Relaxed structures: amorphous Ta60Pb33Si7 oxide

A learned potential made each cell by melting and quenching, and DFT then relaxed it at 0 K.

A cell of the glass, with its volume free (O65Pb11Si2Ta20), relaxed in r2SCAN+rVV10:
98
Lattice="11.6869 0 0 0 11.6869 0 0 0 11.6869" pbc="T T T"
Ta 9.268 7.728 0.036
O 2.431 3.702 0.068
Ta 1.533 5.409 0.089
O 5.64 11.051 0.078
O 10.196 1.403 0.243
O 10.433 9.217 0.167
Ta 10.533 11.19 0.172
O 11.643 4.296 0.418
O 2.976 1.136 0.608
O 7.473 8.629 0.683
O 3.215 6.157 0.763
Ta 9.907 4.786 1.01
O 8.314 6.147 1.019
O 0.599 11.258 1.016
Ta 2.407 10.941 1.078
O 0.767 6.835 1.275
O 2.379 9.072 1.524
Ta 3.038 2.746 1.614
O 7.839 1.5 1.678
O 4.564 4.028 1.686
O 5.695 6.81 1.948
O 9.82 11.094 2.134
O 9.865 3.303 2.247
O 6.973 3.856 2.448
Ta 4.146 5.882 2.447
O 9.282 8.157 2.377
O 4.507 1.765 2.65
O 10.455 5.707 2.611
Ta 7.313 7.696 2.615
Ta 1.46 7.844 2.643
O 2.43 4.506 2.908
O 3.054 11.262 2.9
O 1.914 2.057 2.979
Ta 8.428 2.603 3.19
Ta 10.128 9.651 3.2
O 0.303 9.243 3.32
O 3.14 7.249 3.376
O 6.762 9.166 3.394
Ta 5.478 3.278 3.493
O 4.957 5.079 4.032
Si 11.157 5.645 4.054
O 7.669 6.584 4.143
O 0.664 6.743 4.127
Ta 3.239 0.874 4.248
O 9.33 1.439 4.367
O 6.72 2.222 4.401
O 0.025 4.161 4.448
Ta 1.896 3.612 4.586
O 8.575 4.111 4.602
O 3.767 2.823 4.704
O 9.499 9.96 4.857
Pb 7.338 11.485 4.983
O 4.869 0.459 5.145
Si 8.508 5.628 5.147
O 10.079 6.148 5.176
O 1.558 1.738 5.364
O 2.706 11.266 5.71
O 2.279 4.726 5.986
Pb 3.311 6.863 6.099
Pb 9.728 2.553 6.257
Pb 11.328 8.378 6.441
O 5.758 10.221 6.625
O 8.057 5.683 6.706
Ta 1.178 0.409 6.884
O 8.148 0.971 6.943
O 0.455 10.424 7.009
Ta 4.314 11.52 6.995
O 1.451 7.274 7.304
O 11.402 1.391 7.544
O 7.464 8.159 7.647
O 5.214 1.194 7.817
O 4.624 7.68 7.907
Pb 0.53 5.423 8.048
O 2.591 0.618 8.059
O 10.291 6.745 8.17
Ta 5.868 9.049 8.18
Pb 7.041 2.536 8.284
Ta 8.442 6.665 8.374
Pb 9.2 11.228 8.374
O 4.176 10.279 8.522
O 7.021 10.497 9.183
O 9.013 1.645 9.546
O 7.727 5.399 9.481
Pb 11.271 2.046 9.895
Pb 3.175 8.536 9.857
O 8.561 8.008 10.031
O 1.517 5.955 10.057
O 11.191 11.433 10.124
O 5.607 8.68 10.177
Pb 4.314 0.669 10.264
O 6.585 2.056 10.654
O 2.986 10.522 11.044
Ta 6.843 9.941 11.052
O 10.36 6.281 11.324
O 8.466 11.239 11.324
Ta 8.221 1.629 11.493
Pb 6.679 4.819 11.531
O 8.678 3.612 11.637

A cell of the glass, with its volume free (O67Pb11Si3Ta20), relaxed in r2SCAN+rVV10:
101
Lattice="11.6698 0 0 0 11.6698 0 0 0 11.6698" pbc="T T T"
O 3.014 1.001 0.001
O 8.163 8.293 0.332
Pb 6.506 4.901 0.423
O 7.871 11.093 0.366
Ta 9.709 6.925 0.562
Ta 8.1 1.33 0.795
O 2.738 5.149 1.057
O 5.026 11.662 1.111
O 11.029 5.722 1.16
O 3.456 7.751 1.178
O 10.805 8.438 1.321
Pb 4.344 2.18 1.509
Pb 11.326 2.679 1.666
O 0.208 0.376 1.862
Si 3.079 6.371 2.037
O 8.519 2.675 2.107
O 8.661 6.536 2.277
O 7.528 0.485 2.518
Pb 6.353 10.182 2.546
Pb 2.751 9.408 2.822
O 1.824 6.957 2.923
Si 10.763 8.94 2.859
O 9.831 10.28 2.896
O 4.373 6.087 3.014
O 1.498 3.251 3.139
Pb 0.062 5.72 3.442
O 0.495 9.635 3.38
O 3.61 1.35 3.461
O 6.554 7.884 3.551
Ta 11.298 11.529 3.591
O 10.107 1.31 3.7
O 10.34 7.706 3.813
Ta 8.199 1.669 3.891
Ta 8.296 7.121 4.031
O 6.338 2.171 4.21
O 5.444 11.105 4.41
Ta 2.198 2.32 4.548
Ta 5.089 7.039 4.549
O 3.887 8.408 4.491
O 0.945 0.828 4.583
O 6.878 5.772 4.622
O 8.682 3.305 4.866
O 8.361 8.919 4.934
Ta 4.977 1.088 4.977
O 3.994 3.194 5.109
O 8.206 0.284 5.273
O 9.114 6.065 5.466
O 10.612 10.829 5.463
O 3.101 0.772 5.792
O 4.255 5.795 5.8
Ta 7.922 4.603 5.903
Ta 8.881 10.273 6.025
O 1.456 3.278 6.05
Si 4.551 4.254 6.231
O 6.146 4.047 6.444
O 5.956 7.881 6.388
O 5.29 1.036 6.892
Pb 0.176 0.4 7.176
O 4.604 10.221 7.34
O 7.406 10.389 7.336
O 9.856 9.149 7.437
Ta 3.415 0.065 7.546
O 3.717 3.978 7.576
O 8.573 4.103 7.608
O 1.966 10.596 7.59
Ta 5.959 9.038 7.794
Ta 1.828 3.775 7.893
Pb 2.562 7.553 7.921
O 1.395 5.552 8.01
O 2.211 1.626 8.126
Pb 7.051 0.95 8.423
O 8.798 6.532 8.535
O 9.717 1.002 8.617
O 0.097 3.015 8.603
Ta 9.332 8.291 9.018
O 4.74 8.22 9.058
O 7.359 8.516 9.224
Ta 8.382 4.838 9.397
O 3.798 0.463 9.473
O 0.478 0.481 9.827
Ta 10.648 2.035 9.815
O 2.503 3.482 9.836
O 6.671 4.459 9.774
O 6.117 10.955 9.858
O 9.186 9.958 10.053
Ta 2.042 1.655 10.165
O 9.479 3.488 10.183
O 2.597 7.119 10.151
O 10.428 7.584 10.443
Pb 1.291 5.31 11.01
Ta 4.145 7.89 10.973
Ta 7.434 9.647 10.964
O 3.179 9.808 11.031
Ta 4.48 11.115 11.056
O 0.567 2.518 11.213
O 8.578 5.731 11.206
O 5.311 6.528 11.26
O 9.826 1.195 11.545
O 6.755 2.082 11.54
O 5.552 9.309 11.56
Pb 11.12 10.737 11.573

A cell of the glass, with its volume free (O65Pb11Si2Ta20), relaxed in r2SCAN+rVV10:
98
Lattice="11.485 0 0 0 11.485 0 0 0 11.485" pbc="T T T"
O 7.357 0.301 0.171
O 4.203 0.925 0.614
Pb 11.263 8.664 0.599
Si 4.017 6.433 0.824
Ta 5.905 1.612 0.858
O 7.659 2.917 0.875
O 6.945 9.041 1.131
O 9.542 10.047 1.239
O 0.648 4.526 1.351
O 5.06 3.197 1.594
Pb 8.451 6.108 1.631
O 4.453 7.727 1.737
O 9.33 1.407 1.904
O 2.364 9.916 1.919
O 3.357 5.384 1.954
Pb 4.622 10.095 2.136
O 5.85 5.741 2.308
O 10.259 7.22 2.36
O 6.67 1.261 2.645
O 9.341 4.235 2.73
Ta 1.648 4.801 2.818
O 0.187 0.305 2.922
Ta 8.033 2.626 2.884
Ta 4.906 4.178 3.135
Pb 9.606 11.018 3.267
O 2.938 3.461 3.412
O 0.25 9.193 3.447
Ta 1.598 10.743 3.388
O 1.2 6.47 3.531
Ta 5.4 7.168 3.532
O 2.937 0.62 3.57
O 6.825 3.894 3.601
Ta 11.079 7.551 4.018
O 0.438 3.868 4.115
O 4.586 8.787 4.112
O 7.166 7.32 4.224
O 9.119 2.411 4.47
O 4.967 2.709 4.494
Ta 10.146 4.093 4.508
O 4.566 5.829 4.533
O 9.839 5.996 4.748
Ta 3.238 2.007 4.926
O 9.58 8.505 4.94
O 1.84 10.194 5.343
O 1.365 1.37 5.804
Ta 8.339 7.36 5.805
O 0.493 7.419 5.904
O 4.096 0.746 6.053
O 3.017 3.505 6.104
Pb 3.232 8.345 6.187
O 7.903 5.572 6.437
O 10.064 3.936 6.451
Pb 5.528 4.072 6.614
O 6.999 8.287 6.795
Ta 1.116 11.311 6.823
O 11.111 10.037 7.096
Si 8.759 4.453 7.284
O 7.669 3.279 7.452
O 9.532 7.549 7.461
Ta 0.009 8.224 7.509
Pb 1.668 3.515 7.742
O 4.89 9.758 7.669
Ta 4.621 0.216 7.842
O 6.341 0.795 7.826
Pb 8.474 1.234 7.917
O 2.525 11.073 7.935
O 1.776 8.565 8.057
O 0.119 0.874 8.307
O 2.462 5.603 8.309
O 3.754 2.069 8.388
Ta 6.19 8.435 8.56
O 5.227 4.808 8.748
O 9.311 5.067 8.668
O 4.652 7.456 9.033
O 7.446 7.085 9.179
O 11.221 7.356 9.263
Ta 9.362 6.87 9.519
Ta 3.764 5.634 9.626
O 4.262 0.066 9.748
O 6.892 9.661 9.784
O 8.368 2.401 9.891
Pb 2.855 9.453 9.946
Ta 0.159 0.596 10.14
Ta 3.682 1.942 10.291
O 3.154 3.845 10.336
Pb 6.92 4.4 10.294
O 9.703 0.025 10.478
O 1.83 1.427 10.55
O 0.71 10.347 10.479
O 5.599 2.455 10.599
Pb 0.166 4.475 10.702
O 9.168 8.471 10.665
O 10.848 2.206 11.112
O 9.724 5.825 11.092
O 2.856 6.736 11.161
O 5.072 5.732 11.295
Ta 9.027 1.593 11.435
Ta 8.031 9.869 11.477

A cell of the glass, with its volume free (O65Pb11Si2Ta20), relaxed in r2SCAN+rVV10:
98
Lattice="11.7451 0 0 0 11.7451 0 0 0 11.7451" pbc="T T T"
O 9.059 5.174 0.093
O 6.238 9.726 0.159
O 9.441 9.708 0.222
O 8.157 0.745 0.296
Ta 1.657 5.492 0.405
O 1.171 3.518 0.556
O 5.564 6.36 0.786
Ta 6.688 11.579 0.866
O 4.575 2.576 1.207
Ta 2.636 2.591 1.277
O 0.381 6.588 1.258
O 7.834 7.956 1.327
O 2.887 7.008 1.403
O 3.034 4.565 1.627
Si 8.767 9.278 1.619
Pb 1.265 8.627 1.93
Pb 7.929 5.467 2.193
O 7.821 10.479 2.177
O 5.925 0.677 2.334
Pb 9.696 2.293 2.266
Ta 4.252 6.087 2.336
O 9.969 8.829 2.617
O 5.479 4.596 2.714
Ta 5.653 2.703 2.754
O 7.539 2.837 2.774
O 2.187 1.824 2.915
O 9.93 4.469 2.995
O 5.135 7.631 3.179
O 3.501 5.997 4.122
O 8.94 6.706 4.115
O 4.478 2.432 4.203
O 9.763 1.261 4.347
Pb 7.692 11.557 4.432
Ta 10.001 8.333 4.506
O 2.067 11.266 4.54
Ta 2.867 1.196 4.736
Ta 10.234 5.267 4.667
O 11.403 6.704 4.709
O 2.543 8.608 4.709
O 11.553 9.449 4.775
Ta 4.206 7.831 4.871
O 8.555 9.483 4.908
O 10.829 3.529 5.349
O 6.261 4.671 5.462
O 5.334 9.327 5.462
O 4.337 0.407 5.729
Si 9.992 2.164 5.682
Ta 1.378 9.853 5.813
Pb 3.999 4.624 5.962
O 1.878 1.913 6.064
O 8.449 2.522 6.216
O 9.032 5.192 6.204
O 4.429 6.861 6.44
O 9.81 7.973 6.537
Ta 7.512 4.177 6.671
O 6.884 11.044 6.66
Ta 4.812 10.696 6.847
O 10.697 1.42 6.923
Pb 7.358 8.677 6.853
O 3.088 9.999 6.912
O 0.774 11.245 6.92
O 0.824 8.444 7.103
O 6.191 2.906 7.679
O 0.334 5.859 7.82
Ta 11.056 7.537 7.837
Ta 0.634 1.198 7.894
Pb 7.365 0.803 8.231
O 5.322 9.29 8.215
O 7.236 5.121 8.322
O 0.523 3.079 8.511
O 5.103 0.053 8.563
O 2.487 1.025 8.703
O 4.437 5.199 8.666
Pb 3.446 7.21 8.906
O 9.906 6.24 9.042
Ta 11.328 4.601 9.071
Ta 5.636 3.94 9.198
O 10.872 8.774 9.209
O 0.005 0.338 9.381
O 9.584 3.78 9.376
Pb 1.232 9.966 9.633
O 7.358 10.48 9.595
O 4.581 2.566 9.93
Ta 5.506 10.135 9.959
Ta 3.712 0.852 10.075
Ta 8.459 5.204 10.128
O 3.605 10.638 10.288
O 7.582 7.015 10.392
O 5.061 8.223 10.432
Pb 9.48 11.278 10.435
O 6.832 4.213 10.642
O 0.192 5.192 10.678
O 2.652 6 10.715
O 5.526 0.258 11.109
Pb 10.646 7.649 11.377
O 2.67 1.26 11.621
O 0.691 9.071 11.59
Ta 6.452 7.717 11.679

A cell of the glass, with its volume free (O67Pb11Si3Ta20), relaxed in r2SCAN+rVV10:
101
Lattice="11.7359 0 0 0 11.7359 0 0 0 11.7359" pbc="T T T"
Pb 1.038 6.074 0.016
O 6.632 10.788 0.081
O 2.162 2.041 0.169
O 0.262 9.915 0.269
O 7.617 7.939 0.366
O 8.102 4.258 0.559
O 8.483 1.376 0.728
O 2.703 10.986 0.953
Ta 3.383 1.11 1.259
O 11.473 7.362 1.265
Ta 6.905 0.342 1.472
O 4.276 2.767 1.666
O 10.546 3.698 1.681
Pb 9.181 6.72 1.657
Ta 8.699 3 1.823
Ta 11.469 9.123 1.973
O 6.757 2.324 2.15
O 11.022 11.164 2.263
O 5.103 0.161 2.365
O 1.132 4.78 2.549
Pb 3.593 8.977 2.546
O 9.743 8.847 2.654
Si 5.403 3.092 2.755
O 7.75 11.249 2.762
O 5.538 4.691 2.857
Si 11.552 3.86 2.951
O 3.466 6.394 2.957
O 2.811 1.08 3.112
O 1.2 9.03 3.097
O 9.494 1.799 3.187
O 8.236 4.087 3.368
O 0.281 2.353 3.473
Ta 10.829 0.546 3.684
O 7.31 6.528 3.801
Ta 2.274 5.413 4.046
Ta 5.235 6.217 4.062
O 5.192 8.031 4.085
O 5.2 2.305 4.167
O 10.881 4.655 4.171
Ta 4.521 0.267 4.305
O 3.521 10.389 4.385
O 2.572 3.597 4.46
Si 7.849 5.152 4.479
Pb 8.267 8.918 4.46
O 0.719 0.186 4.662
Ta 1.795 1.797 4.871
O 9.855 7.286 4.88
O 9.74 11.505 4.973
Pb 7.759 1.294 5.089
O 1.024 6.348 5.084
O 6.054 11.54 5.179
O 3.881 5.652 5.327
O 6.436 4.883 5.371
Pb 1.721 9.65 5.64
O 3.414 1.122 5.674
Ta 10.887 5.934 5.679
O 8.829 5.061 5.789
O 1.137 2.505 6.4
Pb 4.384 3.438 6.44
O 7.46 7.141 6.869
O 8.971 9.461 6.916
O 11.211 4.709 7.045
O 1.444 11.467 7.089
O 8.539 0.931 7.208
Ta 7.33 5.124 7.273
O 10.691 7.191 7.327
Pb 10.338 11.199 7.322
O 3.219 9.566 7.565
O 7.489 3.306 7.775
Ta 9.009 7.815 7.769
O 5.562 5.319 7.867
Pb 5.051 8.347 8.013
Pb 11.442 2.879 8.078
O 4.56 0.086 8.453
Ta 2.622 11.186 8.452
O 8.528 5.746 8.655
O 3.88 3.606 8.83
Ta 8.256 1.719 8.898
O 2.369 1.294 9.264
O 9.56 0.534 9.522
O 4.119 6.865 9.549
O 8.796 8.441 9.532
O 6.387 9.787 9.601
O 1.281 10.405 9.631
O 6.743 1.055 9.712
O 1.027 3.794 9.725
Ta 4.733 5.171 9.77
O 9.093 3.234 9.886
Ta 5.366 11.397 10.089
Ta 2.56 2.94 10.178
O 3.751 10.29 10.325
O 6.505 5.203 10.434
Ta 8.479 4.912 10.496
Ta 7.871 9.334 10.979
O 3.541 4.458 11.106
O 9.825 5.946 11.106
Ta 2.062 9.828 11.293
Pb 10.632 0.287 11.542
O 4.713 0.812 11.537
O 9.296 10.265 11.634
O 2.292 8.059 11.698

A cell of the glass, with its volume free (O65Pb11Si2Ta20), relaxed in r2SCAN+rVV10:
98
Lattice="11.7355 0 0 0 11.7355 0 0 0 11.7355" pbc="T T T"
O 7.082 5.498 0.178
Si 1.443 10.594 0.538
O 7.388 1.2 0.679
Ta 4.676 9.609 0.731
O 1.852 7.056 0.819
O 10.921 8.106 0.944
O 4.428 5.627 1.143
O 2.953 10.422 1.087
O 5.443 11.359 1.197
Pb 9.538 5.997 1.619
O 9.269 10.259 1.805
O 0.44 10.354 1.78
Pb 9.189 0.881 1.977
Ta 6.206 5.505 1.97
O 5.343 8.653 2.134
Pb 5.488 1.731 2.285
O 6.758 3.841 2.407
Ta 10.691 9.377 2.542
O 7.508 6.727 2.583
O 9.929 3.828 2.957
O 9.962 7.668 3.294
O 7.215 0.858 3.388
Pb 2.864 4.931 3.427
Pb 7.234 8.941 3.497
O 0.454 5.643 3.631
O 5.252 5.672 3.717
Pb 2.649 10.242 3.804
O 0.528 8.62 3.909
O 0.914 2.821 3.966
Ta 11.169 4.12 4.225
O 10.186 10.351 4.243
O 3.944 0.72 4.32
O 0.981 11.648 4.315
Ta 11.311 7.192 4.712
O 3.197 6.714 4.925
Si 7.186 0.916 5.005
O 3.698 3.571 5.199
Ta 0.711 1.401 5.306
Pb 7.653 4.11 5.285
O 10.25 5.494 5.268
O 6.219 7.929 5.289
Ta 5.128 6.493 5.45
O 8.609 1.582 5.498
O 6.095 2.094 5.465
O 6.83 11.231 5.629
Ta 4.114 1.867 5.722
O 11.035 2.884 5.814
O 10.265 8.232 5.934
O 2.929 9.376 5.877
Ta 10.538 10.16 6.103
O 0.817 6.911 6.211
O 11.022 0.471 6.373
O 2.194 1.522 6.38
O 5.989 5.144 6.438
Ta 2.487 7.759 6.54
Ta 9.702 2.02 7.078
O 0.412 9.725 7.119
O 4.148 6.899 7.179
O 9.124 10.309 7.192
O 9.008 3.726 7.283
O 4.423 1.271 7.627
Pb 7.058 10.79 7.753
Pb 10.341 5.929 7.865
O 8.304 1.024 8.061
Pb 4.381 4.595 8.292
O 2.353 8.302 8.405
O 0.346 4.496 8.647
O 10.482 1.845 8.892
Ta 0.93 9.641 8.938
O 2.692 10.747 8.937
Ta 3.325 0.737 9.082
O 6.326 4.287 9.156
Pb 4.656 8.38 9.153
O 1.814 1.765 9.385
O 0.07 11.267 9.36
O 8.665 6.061 9.457
O 11.524 8.23 9.565
O 4.464 6.217 9.9
Ta 8.635 1.391 9.973
O 6.701 1.628 9.994
O 1.704 6.485 10.162
Ta 7.671 4.776 10.258
Ta 0.061 1.223 10.375
Ta 0.814 4.609 10.39
O 8.018 11.31 10.402
O 4.429 0.618 10.559
O 8.749 3.259 10.551
O 5.812 9.948 10.926
O 0.173 2.992 11.148
O 2.638 4.403 11.096
O 1.247 9.457 11.107
Ta 6.334 0.139 11.186
O 10.109 0.919 11.248
O 11.259 5.781 11.248
Ta 0.418 7.542 11.347
Ta 3.304 6.224 11.427
O 3.905 8.196 11.367
O 1.161 0.332 11.687
